Relaxed structures: Fm-3m Au(111) on Fm-3m Cu(111)

7 cells of Au(111) on 9 of Cu(111), with [3-1-2] along [10-1]; the film is strained by −1.6% and −1.6% in the plane and +2.2% along its normal. The learned potential PET-MAD placed the film on the substrate, for up to three pairs of terminations. DFT then relaxed up to 6 Å on each side of the interface, with the rest of the substrate held and the rest of the film rigid, and the same atoms of each slab alone.

The interface (Au35Cu54), relaxed in r2SCAN+rVV10:
89
Lattice="7.5718 0 0 -3.7859 6.5574 0 0 0 35.84" pbc="T T F"
Cu 1.262 0.724 6.776
Cu 3.786 0.724 6.776
Cu 6.31 0.724 6.776
Cu 0.001 2.909 6.776
Cu 2.524 2.909 6.776
Cu 5.048 2.909 6.776
Cu -1.261 5.095 6.776
Cu 1.262 5.095 6.776
Cu 3.786 5.095 6.776
Cu 0 1.452 8.803
Cu 2.524 1.452 8.803
Cu 5.048 1.452 8.803
Cu -1.262 3.638 8.803
Cu 1.262 3.638 8.803
Cu 3.786 3.638 8.803
Cu -2.524 5.824 8.803
Cu 0 5.824 8.803
Cu 2.524 5.824 8.803
Cu 0.005 0.002 10.836
Cu 2.529 0.002 10.836
Cu 5.053 0.002 10.836
Cu -1.257 2.188 10.836
Cu 1.267 2.188 10.836
Cu 3.791 2.188 10.836
Cu -2.519 4.374 10.836
Cu 0.005 4.374 10.836
Cu 2.529 4.374 10.836
Cu 1.264 0.726 12.893
Cu 3.79 0.733 12.895
Cu 6.313 0.736 12.884
Cu 0.004 2.911 12.884
Cu 2.527 2.911 12.877
Cu 5.06 2.916 12.883
Cu -1.251 5.101 12.896
Cu 1.265 5.106 12.881
Cu 3.796 5.103 12.878
Cu 2.501 1.452 14.95
Cu 3.79 3.634 14.902
Cu 1.252 3.652 14.912
Cu 2.534 5.848 14.912
Cu -0.011 1.459 14.957
Cu 5.05 1.47 14.955
Cu -1.248 3.633 14.954
Cu -2.51 5.819 14.952
Cu 0.005 5.849 14.96
Cu 2.532 4.388 16.872
Cu 5.103 0.024 16.985
Cu 1.211 2.248 16.972
Cu 3.715 2.166 16.955
Cu 5.037 4.302 16.956
Cu 0.008 4.435 16.985
Cu -3.728 6.529 16.978
Cu 2.517 -0.001 17.056
Cu 6.298 2.18 17.065
Au 6.689 0.559 19.275
Au 1.979 1.492 19.283
Au 4.652 2.509 19.284
Au -0.217 3.31 19.277
Au -2.461 5.318 19.281
Au 0.248 6.119 19.275
Au 2.444 4.297 19.369
Au 5.142 0.872 21.718
Au 0.277 1.807 21.717
Au 2.989 2.738 21.749
Au -1.883 3.686 21.72
Au 0.81 4.617 21.746
Au 3.525 5.566 21.746
Au -1.344 6.493 21.73
Au 0.82 0.23 24.145
Au 3.524 1.167 24.145
Au 6.228 2.104 24.145
Au 1.361 3.04 24.145
Au 4.065 3.977 24.145
Au -0.802 4.914 24.145
Au 1.902 5.851 24.145
Au 6.775 0.54 26.574
Au 1.908 1.477 26.574
Au 4.612 2.414 26.574
Au -0.256 3.351 26.574
Au 2.449 4.287 26.574
Au -2.419 5.224 26.574
Au 0.285 6.161 26.574
Au 5.154 0.854 29.064
Au 0.286 1.791 29.064
Au 2.99 2.728 29.064
Au -1.877 3.664 29.064
Au 0.827 4.601 29.064
Au 3.531 5.538 29.064
Au -1.337 6.475 29.064

The strained slab of Fm-3m Au(111) alone (Au35), relaxed in r2SCAN+rVV10:
35
Lattice="7.5718 0 0 -3.7859 6.5574 0 0 0 23.04" pbc="T T F"
Au 6.774 0.577 6.653
Au 1.907 1.514 6.653
Au 4.611 2.45 6.653
Au -0.257 3.387 6.653
Au 2.447 4.324 6.653
Au -2.42 5.261 6.653
Au 0.284 6.197 6.653
Au 5.143 0.884 9.115
Au 0.275 1.821 9.115
Au 2.979 2.758 9.115
Au -1.888 3.695 9.115
Au 0.816 4.631 9.115
Au 3.52 5.568 9.115
Au -1.347 6.505 9.115
Au 0.814 0.252 11.52
Au 3.518 1.189 11.52
Au 6.222 2.126 11.52
Au 1.355 3.062 11.52
Au 4.059 3.999 11.52
Au -0.809 4.936 11.52
Au 1.895 5.873 11.52
Au 6.769 0.562 13.949
Au 1.901 1.499 13.949
Au 4.606 2.436 13.949
Au -0.262 3.373 13.949
Au 2.442 4.31 13.949
Au -2.425 5.246 13.949
Au 0.279 6.183 13.949
Au 5.147 0.876 16.44
Au 0.28 1.813 16.44
Au 2.984 2.75 16.44
Au -1.884 3.687 16.44
Au 0.821 4.623 16.44
Au 3.525 5.56 16.44
Au -1.343 6.497 16.44
